Relaxed structures from a DFT study of a free-standing (011) film of 8 cation layers cut from monoclinic (P21/c) ZrO2; with 3 NH3 taken up on each face per 38 Å² cell

They can include metastable forms, forms that only their symmetry keeps from distorting, and reference structures, such as a clean host or a free molecule. Many lattices were held, and may come from another functional. Learned potentials proposed many of the starting structures, and made any amorphous part.

A film (18 H, 6 N, 32 O and 16 Zr atoms), relaxed in r2SCAN+rVV10:
72
Lattice="5.1297 0 0 0.84 7.3948 0 0 0 32.6" pbc="T T F"
H 1.435 4.558 6.988
H 1.812 0.666 7.101
H 0.624 1.774 7.429
N 1.513 1.393 7.741
H 2.197 2.167 7.693
H 1.017 5.971 7.745
H 5.096 4.686 7.772
N 0.956 4.96 7.786
O 3.342 3.753 8.188
H 4.085 3.314 8.643
H 4.26 6.694 8.72
H 4.154 0.748 8.935
N 3.501 0.091 9.351
O 0.633 2.878 9.781
Zr 2.145 4.397 9.835
O 1.653 6.46 9.965
Zr 1.677 1.042 10.169
O 2.979 2.561 10.668
O 3.95 4.971 10.713
Zr 5.135 6.521 11.345
O 0.159 1.085 11.659
Zr 4.682 3.139 11.662
O 1.124 4.632 11.784
O 2.561 0.158 11.918
O 3.514 3.74 13.251
O 5.769 6.564 13.412
Zr 1.373 0.672 13.519
O 0.71 2.721 13.57
Zr 1.779 4.679 13.832
O 2.959 6.259 14.41
O 3.099 1.245 14.484
Zr 4.269 2.818 15.068
O 5.34 4.774 15.329
Zr 4.691 6.822 15.379
O 0.29 0.921 15.481
O 2.532 3.776 15.645
O 2.674 0.006 16.956
O 4.917 2.861 17.12
Zr 1.357 4.355 17.222
O 5.837 6.403 17.271
Zr 0.939 0.964 17.533
O 2.108 2.537 18.117
O 3.088 4.919 18.19
Zr 4.268 6.499 18.769
O 4.497 1.062 19.03
Zr 3.835 3.111 19.081
O 5.408 4.614 19.189
O 1.693 0.043 19.349
O 2.647 3.625 20.682
O 4.924 6.546 20.817
Zr 0.526 0.644 20.938
O 5.049 2.699 20.942
Zr 0.913 4.658 21.255
O 2.228 1.222 21.932
O 2.098 6.207 21.889
Zr 3.531 2.742 22.431
O 4.394 4.718 22.636
O 4.574 0.906 22.82
Zr 3.902 6.781 22.767
N 1.705 3.692 23.248
H 1.052 3.032 23.661
H 1.783 4.482 23.881
H 1.122 0.469 23.958
O 1.864 0.03 24.413
N 5.092 6.221 24.815
H 0.952 6.494 24.83
H 3.007 1.618 24.907
N 3.69 2.392 24.86
H 5.029 5.209 24.858
H 4.579 2.014 25.175
H 3.388 3.12 25.497
H 4.612 6.624 25.612

A film (18 H, 6 N, 32 O and 16 Zr atoms), relaxed in r2SCAN+rVV10:
72
Lattice="5.1297 0 0 0.84 7.3948 0 0 0 32.5" pbc="T T F"
H 0.867 4.65 6.986
H 1.946 0.492 7.132
H 3.607 4.039 7.133
H 0.816 1.681 7.278
H 1.453 6.108 7.555
N 1.518 1.146 7.78
H 2.884 2.684 7.771
N 1.006 5.226 7.808
N 3.418 3.544 7.998
H 5.229 5.505 8.189
H 4.308 3.269 8.445
H 4.114 0.474 8.786
O 3.481 0.006 9.34
O 0.65 2.934 9.66
Zr 2.124 4.442 9.832
Zr 1.691 1.052 9.971
O 1.626 6.469 9.964
O 2.985 2.588 10.533
O 3.961 4.966 10.593
Zr 5.12 6.551 11.267
O 0.181 1.109 11.522
Zr 4.68 3.123 11.548
O 1.113 4.623 11.704
O 2.573 0.181 11.804
O 3.515 3.737 13.14
O 5.78 6.58 13.304
Zr 1.387 0.684 13.392
O 0.714 2.72 13.473
Zr 1.791 4.683 13.741
O 2.973 6.266 14.292
O 3.104 1.252 14.38
Zr 4.279 2.819 14.961
O 5.348 4.782 15.224
Zr 4.698 6.831 15.276
O 0.296 0.924 15.378
O 2.544 3.787 15.543
O 2.679 0.007 16.851
O 4.924 2.867 17.015
Zr 1.362 4.359 17.121
O 5.842 6.407 17.17
Zr 0.943 0.968 17.426
O 2.115 2.541 18.01
O 3.092 4.922 18.091
Zr 4.273 6.502 18.666
O 4.503 1.065 18.925
Zr 3.84 3.114 18.978
O 5.413 4.616 19.086
O 1.7 0.048 19.246
O 2.651 3.626 20.579
O 4.928 6.549 20.714
Zr 0.531 0.646 20.833
O 5.053 2.701 20.838
Zr 0.917 4.66 21.152
O 2.232 1.225 21.832
O 2.103 6.209 21.784
Zr 3.535 2.743 22.328
O 4.399 4.721 22.534
O 4.579 0.907 22.717
Zr 3.907 6.784 22.667
N 1.71 3.695 23.145
H 1.057 3.036 23.559
H 1.789 4.486 23.776
H 1.124 0.47 23.856
O 1.867 0.032 24.312
N 5.095 6.223 24.717
H 0.955 6.497 24.733
H 3.013 1.62 24.804
N 3.697 2.394 24.756
H 5.033 5.212 24.758
H 4.585 2.014 25.07
H 3.396 3.122 25.394
H 4.614 6.624 25.514

A film (18 H, 6 N, 32 O and 16 Zr atoms), relaxed in r2SCAN+rVV10:
72
Lattice="5.1297 0 0 0.84 7.3948 0 0 0 32.4" pbc="T T F"
H 0.861 4.65 6.989
H 1.939 0.491 7.133
H 3.601 4.041 7.136
H 0.808 1.68 7.277
H 1.447 6.108 7.56
N 1.509 1.144 7.78
H 2.878 2.686 7.772
N 1 5.226 7.812
N 3.412 3.546 8
H 5.223 5.504 8.192
H 4.301 3.27 8.448
H 4.107 0.472 8.786
O 3.474 0.005 9.341
O 0.643 2.935 9.662
Zr 2.117 4.44 9.836
Zr 1.684 1.053 9.971
O 1.619 6.469 9.967
O 2.979 2.588 10.533
O 3.953 4.966 10.598
Zr 5.113 6.551 11.267
O 0.175 1.11 11.524
Zr 4.673 3.122 11.554
O 1.106 4.621 11.708
O 2.568 0.185 11.805
O 3.506 3.729 13.144
O 5.774 6.579 13.306
Zr 1.382 0.682 13.392
O 0.707 2.716 13.479
Zr 1.785 4.681 13.745
O 2.97 6.262 14.285
O 3.094 1.249 14.391
Zr 4.274 2.813 14.969
O 5.343 4.778 15.225
Zr 4.692 6.826 15.276
O 0.288 0.917 15.383
O 2.542 3.791 15.549
O 3.505 7.383 16.851
O 4.92 2.863 17.018
Zr 1.356 4.348 17.125
O 5.835 6.396 17.175
Zr 0.933 0.965 17.432
O 2.113 2.53 18.01
O 3.077 4.912 18.115
Zr 4.263 6.493 18.656
O 4.501 1.063 18.922
Zr 3.826 3.098 19.008
O 5.404 4.595 19.095
O 1.702 0.05 19.257
O 2.64 3.595 20.596
O 4.942 6.553 20.693
Zr 0.535 0.657 20.847
O 5.033 2.67 20.876
Zr 0.935 4.624 21.133
O 2.094 6.209 21.804
O 2.229 1.192 21.868
Zr 3.524 2.727 22.429
O 4.428 4.706 22.434
Zr 3.931 6.734 22.565
O 4.565 0.846 22.739
O 1.733 3.773 23.058
H 1.1 3.307 23.615
H 0.908 0.511 23.955
H 0.828 5.672 24.208
N 1.798 0.236 24.402
H 2.332 1.096 24.629
N 3.698 2.638 24.62
N 5.051 5.949 24.588
H 4.604 5.067 24.841
H 4.398 2.103 25.125
H 3.267 3.291 25.267
H 2.45 7.136 25.266
H 5.189 6.526 25.411
